Relaxed surfaces of K2CaTaAs3 (Pnma)

Miller indices refer to the conventional cell with roughly a = 13.8 Å, b = 4.3 Å, c = 14.2 Å. A slab's termination, or an adsorbate's site, needn't be the most stable one. Unless it was free, the lattice is the bulk crystal's, which may come from another functional.

A (101) slab (24 As, 8 Ca, 16 K and 8 Ta atoms), relaxed in r2SCAN:
56
Lattice="4.2704 0 0 0 20.1952 0 0 0 36.378" pbc="T T F"
K 1.068 5.57 7.852
K 3.203 17.79 8.505
As 3.203 7.869 8.809
As 3.203 4.184 9.97
As 1.068 19.28 10.211
K 1.068 9.826 10.262
Ta 3.203 6.499 10.732
As 3.203 16 11.338
Ta 1.068 17.427 11.684
Ca 1.068 3.805 11.884
Ca 1.068 13.814 11.961
As 1.068 6.832 12.174
As 3.203 11.836 12.328
K 3.203 0.244 12.38
K 1.068 9.69 13.933
As 1.068 18.286 13.972
As 3.203 3.12 14.163
Ca 3.203 6.132 14.32
Ca 3.203 16.306 14.358
Ta 3.203 12.655 14.648
As 1.068 14.087 14.973
Ta 1.068 3.501 15.585
As 3.203 10.804 16.101
K 3.203 20.174 16.215
As 1.068 5.849 16.308
As 1.068 2.145 17.518
K 1.068 15.797 17.902
K 3.203 8.093 18.12
K 1.068 12.102 18.259
K 3.203 4.398 18.476
As 3.203 18.05 18.86
As 3.203 14.346 20.07
K 1.068 0.021 20.163
As 1.068 9.391 20.278
Ta 3.203 16.694 20.793
As 3.203 6.108 21.405
Ta 1.068 7.54 21.73
Ca 1.068 3.889 22.02
Ca 1.068 14.063 22.058
As 1.068 17.075 22.215
As 3.203 1.909 22.406
K 3.203 10.506 22.445
As 1.068 8.359 24.05
K 1.068 19.951 23.998
As 3.203 13.363 24.204
Ca 3.203 6.381 24.417
Ca 3.203 16.39 24.494
Ta 3.203 2.769 24.694
As 1.068 4.196 25.04
Ta 1.068 13.697 25.646
K 3.203 10.369 26.116
As 3.203 0.916 26.167
As 1.068 16.012 26.408
As 1.068 12.326 27.569
K 1.068 2.405 27.873
K 3.203 14.625 28.526

A (100) slab (12 As, 4 Ca, 8 K and 4 Ta atoms), relaxed in r2SCAN:
28
Lattice="4.2704 0 0 0 14.1572 0 0 0 29.4505" pbc="T T F"
K 1.068 11.121 7.681
As 3.203 8.698 8.291
Ca 1.068 7.055 9.392
K 3.203 1.444 9.968
As 3.203 12.209 9.967
Ta 3.203 9.877 10.417
As 3.203 5.025 10.565
As 1.068 9.104 11.675
Ta 1.068 4.325 11.849
As 1.068 1.995 12.277
K 1.068 12.779 12.502
Ca 3.203 7.087 12.802
As 1.068 5.481 14.01
K 3.203 2.905 14.536
K 1.068 9.983 14.915
As 3.203 12.56 15.441
Ca 1.068 0.009 16.649
K 3.203 5.7 16.948
As 3.203 9.074 17.174
Ta 3.203 11.404 17.601
As 3.203 2.025 17.776
As 1.068 12.103 18.885
Ta 1.068 2.798 19.033
As 1.068 5.131 19.483
K 1.068 8.522 19.483
Ca 3.203 14.134 20.059
As 1.068 1.619 21.16
K 3.203 4.042 21.77

A (211) slab (36 As, 12 Ca, 24 K and 12 Ta atoms), relaxed in r2SCAN with the first 38 atoms held:
84
Lattice="14.7872 0 0 -2.4665 16.5615 0 0 0 26.8254" pbc="T T F"
K 9.813 4.264 11.335
Ta 4.436 0.703 11.493
As 3.954 9.409 11.512
K 2.419 3.819 11.588
Ca 13.847 6.297 11.58
Ca -1.526 10.264 11.69
K 9.901 12.742 11.682
As 8.367 7.153 11.758
Ta 7.884 15.859 11.777
K 2.508 12.297 11.935
Ta 10.597 7.798 12.165
K 7.166 10.22 12.165
As 10.114 15.878 12.54
As 6.809 13.801 12.573
As 9.008 1.294 12.742
K 12.548 2.557 13.253
As 0.381 8.568 13.314
As -0.584 12.52 13.3
Ca 4.634 15.592 13.366
Ca 6.453 2.988 13.459
As 11.672 6.061 13.525
As 10.706 10.012 13.511
K -1.46 16.023 13.572
As 4.546 0.724 14.083
As 0.973 2.702 14.285
As 4.278 4.779 14.252
K 3.921 8.36 14.66
Ta 0.491 10.782 14.66
K 8.58 6.283 14.891
Ta 3.203 2.721 15.048
K 1.186 5.838 15.143
Ca 12.613 8.316 15.136
As 2.721 11.427 15.067
Ca 12.028 12.283 15.245
K 8.668 14.761 15.237
Ta 9.118 1.316 15.333
As 7.134 9.171 15.314
K 1.275 14.316 15.49
K 10.163 4.775 6.613
As 8.786 7.556 7.371
K 10.18 10.932 7.434
K 6.072 9.279 8.649
As 11.14 14.009 8.611
Ca -0.989 8.018 8.695
As 7.636 12.189 8.85
As 7.528 16.315 9.227
As 11.843 5.657 9.261
Ta 8.874 14.218 9.277
Ta 9.985 7.297 9.405
K 13.855 0.542 9.599
As 0.495 10.375 9.605
K -0.266 13.97 9.711
As 1.337 6.563 9.915
Ca 5.579 13.83 9.934
As 11.274 9.275 10.018
Ca 7.557 1.008 10.139
As 2.185 0.601 10.733
As 5.476 2.824 10.714
As 3.267 15.315 10.686
Ta 1.673 8.739 11.016
K 5.009 6.256 11.098
K 6.077 12.324 15.727
Ta 9.415 9.84 15.81
As 11.369 1.417 16.092
As 7.822 3.265 16.139
As 5.611 15.756 16.11
Ca 5.998 1.012 16.686
As -0.182 9.3 16.807
Ca 5.511 4.752 16.89
As 9.752 12.016 16.912
K 11.354 4.61 17.116
K 14.488 1.479 17.227
As 10.591 8.204 17.22
Ta 1.106 11.28 17.42
Ta 2.216 4.362 17.545
As 3.558 2.264 17.599
As -0.754 12.919 17.559
As 3.455 6.392 17.974
Ca 12.079 10.56 18.13
As -0.05 4.573 18.211
K 5.021 9.298 18.178
K 0.911 7.646 19.393
As 2.307 11.023 19.453
K 0.926 13.803 20.21

A (312) slab (48 As, 16 Ca, 32 K and 16 Ta atoms), relaxed in r2SCAN with the first 50 atoms held:
112
Lattice="16.5339 0 0 -6.6177 18.1039 0 0 0 28.6669" pbc="T T F"
K -1.582 13.523 12.125
As 4.915 7.598 12.16
Ta 7.879 14.551 12.247
As -2.163 16.784 12.335
As 13.16 7.222 12.43
K 6.54 4.719 12.451
As -0.247 10.183 12.546
As 7.411 1.21 12.65
As 6.126 16.423 12.626
Ca 3.29 17.788 12.571
K 4.094 1.891 12.75
K 10.234 11.782 13.008
As 6.917 12.463 13.108
As 1.584 15.353 13.132
As 14.575 3.49 13.212
Ca 4.421 13.989 13.187
As 1.168 6.451 13.328
K 7.788 8.954 13.307
As 9.873 14.993 13.423
Ta -0.168 17.226 13.511
K 15.91 0.15 13.633
As 9.413 6.074 13.598
K 11.258 3.406 13.895
Ca -2.743 9.854 14.038
Ta 11.407 7.09 14.336
Ta 0.715 8.798 14.33
Ca -1.668 6.034 14.628
K 0.864 12.483 14.772
K -3.788 15.738 15.034
As 2.709 9.814 15.069
As 2.249 0.895 15.244
Ta 5.673 16.766 15.156
As 10.954 9.438 15.339
K 4.334 6.935 15.36
As 10.538 0.535 15.535
Ca 7.702 1.9 15.48
As -2.453 12.399 15.455
As 5.205 3.425 15.559
K 1.888 4.106 15.659
K 8.028 13.997 15.916
As 4.711 14.678 16.017
As -0.622 17.569 16.041
As 12.369 5.705 16.12
Ca 2.215 16.204 16.096
As -1.038 8.666 16.237
K 5.582 11.169 16.216
As 7.667 17.209 16.332
Ta 4.243 1.338 16.42
K 13.704 2.366 16.542
As 7.207 8.29 16.507
As 13.755 2.43 6.805
K 8.846 17.751 7.454
K 10.748 1.595 7.985
Ca 1.464 5.254 8.581
K -3.704 11.655 8.668
K 1.658 11.242 8.822
Ta 14.384 3.177 8.955
As 0.248 14.076 9.383
As 2.006 7.903 9.501
As -1.247 5.48 9.567
As 8.097 15 9.64
As -4.264 14.532 9.722
As 2.913 17.048 9.681
K -0.381 17.352 9.66
As -0.357 1.716 9.785
Ca 5.352 15.668 9.839
As 9.769 11.497 9.89
As 12.051 3.647 10.154
Ca 6.873 12.121 10.213
As 3.997 13.166 10.335
K 10.446 6.702 10.508
Ta 10.124 13.843 10.452
As 3.206 4.229 10.606
Ta 2.139 14.841 10.572
K -5.04 17.364 10.851
Ca -0.461 7.754 11.091
K 13.48 1.025 11.403
Ta 13.691 4.932 11.445
Ta 2.93 6.562 11.382
Ca 0.471 3.864 11.653
K 3.186 10.232 11.856
K 8.936 5.656 16.811
Ca 11.651 12.024 17.014
Ta -1.569 10.957 17.222
Ta 9.193 9.327 17.285
K -1.358 14.863 17.264
Ca 12.583 8.134 17.576
K -5.989 16.629 17.816
Ta 9.983 1.048 18.095
As 8.916 11.66 18.061
Ta 1.998 2.045 18.215
K 1.676 9.186 18.159
As 8.125 2.723 18.332
Ca 5.249 3.767 18.454
As 0.071 12.242 18.513
Ca 6.77 0.22 18.828
As 2.353 4.391 18.776
As -0.148 1.357 18.945
As -4.055 14.173 18.882
As 4.025 0.889 19.027
K 5.885 16.64 19.007
As 2.591 16.944 18.986
As -3.165 10.408 19.1
As 10.116 7.986 19.166
As 11.874 1.812 19.284
Ta -2.262 12.712 19.712
K 10.464 4.647 19.845
K -0.708 4.233 19.999
Ca 10.658 10.634 20.086
K 1.374 14.294 20.682
K -3.342 16.242 21.213
As -1.633 13.458 21.862

A (212) slab (48 As, 16 Ca, 32 K and 16 Ta atoms), relaxed in r2SCAN with the first 43 atoms held:
112
Lattice="16.5339 0 0 -4.4118 16.1525 0 0 0 28.707" pbc="T T F"
As 2.249 13.82 12.021
Ta -0.715 3.925 12.244
As 10.538 13.413 12.243
Ca 2.743 2.834 12.341
Ca 1.668 6.697 12.449
Ca 8.832 10.917 12.356
Ca 7.702 14.766 12.434
Ta 5.126 5.606 12.546
As 5.996 12.27 12.547
As 9.617 0.1 12.786
As -2.249 11.863 12.768
K 6.3 0.751 13.008
K 8.746 3.587 13.223
Ta 4.243 14.043 13.257
As 7.121 6.472 13.455
K 5.276 9.151 13.644
K -2.83 15.033 13.563
As 0.247 2.241 13.75
As -1.168 6.053 13.653
As 1.959 8.945 14.301
K 13.464 2.035 14.406
As 3.374 5.133 14.397
K 0.624 12.306 14.488
As 11.619 4.714 14.595
K 9.994 7.599 14.827
Ta 10.085 13.295 14.793
K 12.44 10.434 15.042
As 9.123 11.086 15.264
As 0.043 15.476 15.282
Ta 13.613 5.58 15.504
As 8.332 15.069 15.503
Ca 0.538 4.489 15.601
Ca 6.626 12.573 15.616
Ca 9.907 0.269 15.694
Ca -0.538 8.352 15.709
Ta 2.921 7.261 15.806
As 3.79 13.925 15.807
As 7.411 1.755 16.047
As 12.079 13.518 16.029
K 4.094 2.407 16.268
K 6.54 5.243 16.483
Ta 2.038 15.699 16.518
As 4.915 8.127 16.716
Ca 2.517 2.521 6.76
As 0.009 3.717 7.084
As 4.949 3.877 7.325
K 13.421 4.278 7.618
K -0.391 6.906 7.991
As 12.837 7.523 8.43
K 5.61 8.846 8.378
As 4.587 11.763 8.61
As 12.547 11.737 9.021
As 7.263 1.484 9.079
Ca 10.593 9.286 9.093
Ta 5.036 2.256 9.158
Ca 9.791 12.958 9.27
K 3.779 14.686 9.298
Ta 0.213 2.959 9.364
K 7.378 5.049 9.351
Ca 3.347 5.088 9.391
As 2.425 1.55 9.547
As 8.172 10.535 9.52
As 7.419 14.48 9.475
Ta 13.634 9.49 9.63
As -0.513 9.554 9.686
K 10.628 1.274 9.845
Ta 6.438 12.264 9.986
K -0.639 12.865 10.034
As 14.387 2.788 10.501
As 0.873 4.927 10.635
K 16.034 0.049 11.024
As 4.267 7.291 10.985
K 2.787 10.599 11.082
As 5.292 3.518 11.276
K 12.663 6.002 11.561
Ta 12.276 11.653 11.555
As 11.805 9.233 11.793
K -1.231 9.027 12.604
K 15.779 0.472 16.701
As 13.199 7.692 16.767
As 14.513 3.798 16.961
K -1.576 13.213 17.006
K 10.759 3.753 17.42
K 2.98 10.729 17.363
As 1.2 6.702 17.586
As -0.333 10.439 17.723
K 7.937 9.498 18.114
Ta 7.894 15.267 18.118
As 10.38 0.646 18.615
As 7.233 12.936 18.557
Ta -0.136 16.02 18.642
Ca -1.488 5.972 18.675
As 9.393 6.287 18.748
Ta 11.49 7.491 18.728
Ca 4.713 14.172 18.703
K 10.627 12.887 18.947
Ca 7.451 1.61 18.966
As 2.02 14.911 19.017
Ta 0.488 8.638 19.191
Ca 13.829 9.637 19.182
As 4.501 2.139 19.433
As 10.993 9.749 19.382
As 9.772 15.974 19.422
K 3.826 6.72 19.655
As -1.84 14.775 19.746
K 12.819 2.642 19.978
K 0.713 0.97 20.54
As 13.031 6.607 20.552
As 2.216 9.488 20.55
K 0.432 12.353 20.561
As -1.162 7.866 20.985
K 10.131 7.696 21.842

A (213) slab (48 As, 16 Ca, 32 K and 16 Ta atoms), relaxed in r2SCAN with the first 52 atoms held:
112
Lattice="16.7441 0 0 6.5347 17.9402 0 0 0 28.8898" pbc="T T F"
Ta 14.865 9.729 12.247
As 12.775 3.673 12.254
K 3.675 4.439 12.303
As 16.825 4.01 12.414
K 16.15 0.691 12.469
K 16.404 16.704 12.541
As 19.615 17.541 12.459
K 19.857 9.5 12.675
As 8.666 12.28 12.72
Ta 4.398 0.332 12.795
As 4.616 12.518 13.007
Ca 6.708 14.565 13.027
Ca 10.718 14.655 12.964
As 12.81 16.702 12.984
Ta 6.493 10.948 13.196
K 7.778 1.78 13.317
As 8.76 16.94 13.271
K 11.485 10.59 13.523
As 14.555 11.68 13.532
K 17.766 12.516 13.451
As 10.81 7.271 13.577
Ta 12.77 1.551 13.744
K 7.216 6.841 13.688
As 14.86 7.608 13.737
As 4.708 2.057 14.371
Ca 14.734 4.531 14.394
Ca 10.723 4.493 14.496
As 4.005 6.967 14.519
Ta 12.687 7.473 15.145
As 10.597 1.417 15.152
K 1.497 2.183 15.202
As 14.647 1.754 15.313
K 14.226 14.448 15.439
As 17.436 15.284 15.357
K 20.506 16.375 15.367
K 17.679 7.244 15.573
As 6.488 10.024 15.618
Ta 8.754 16.016 15.694
As 19.182 10.262 15.906
Ca 4.53 12.309 15.925
Ca 8.54 12.399 15.863
As 10.632 14.446 15.883
Ta 4.315 8.692 16.094
As 6.581 14.684 16.17
K 12.134 17.464 16.215
K 15.588 10.26 16.349
K 9.307 8.334 16.421
As 12.377 9.424 16.431
As 8.632 5.014 16.476
K 5.038 4.585 16.586
As 12.682 5.352 16.636
Ta 17.126 17.235 16.643
As 15.175 11.483 7.858
K 11.715 11.889 7.911
As 8.632 11.53 8.607
Ca 14.915 8.717 8.838
K 1.424 3.196 9.145
Ta 17.01 11.611 9.34
As 15.32 1.908 9.416
As 14.857 5.893 9.469
K 5.544 11.567 9.524
K 12.246 1.063 9.725
As 8.152 0.986 9.994
As 10.833 14.565 9.967
K 9.587 3.96 10.056
As 6.762 14.669 10.087
Ca 12.636 16.794 10.059
Ca 8.744 16.679 10.235
As 3.958 1.111 10.322
Ta 8.751 13.206 10.267
As 17.065 13.734 10.356
As 12.938 9.571 10.738
K 13.843 12.986 10.653
K 20.191 14.803 10.714
Ta 14.94 3.805 10.793
K 9.361 9.311 10.844
Ta 6.2 2.122 10.854
As 17.03 9.598 10.871
As 6.694 4.4 11.313
Ca 12.895 6.718 11.59
Ca 16.654 6.732 11.579
As 6.184 9.187 11.651
As 9.064 17.777 17.238
Ca 8.803 2.292 17.31
Ca 12.562 2.307 17.3
As 2.018 4.624 17.576
Ta 19.257 6.903 18.036
As 14.961 17.367 18.019
K 22.63 17.654 18.046
Ta 10.517 5.219 18.097
K 11.801 12.161 18.176
K 18.149 13.979 18.236
As 19.053 17.393 18.152
As 14.926 13.231 18.534
As 4.755 7.913 18.568
Ta 6.496 13.759 18.623
Ca 6.503 10.286 18.655
K 15.87 5.064 18.833
Ca 19.356 10.17 18.831
As 8.485 12.296 18.803
As 17.305 8.038 18.896
As 21.159 12.4 18.922
K 13.211 7.961 19.165
As 10.6 3.131 19.421
K 9.703 15.398 19.366
As 10.137 7.116 19.473
Ta 14.982 15.353 19.55
K 7.288 5.828 19.744
Ca 10.542 0.307 20.052
As 6.615 15.435 20.282
K 20.276 15.076 20.979
As 16.817 15.482 21.032
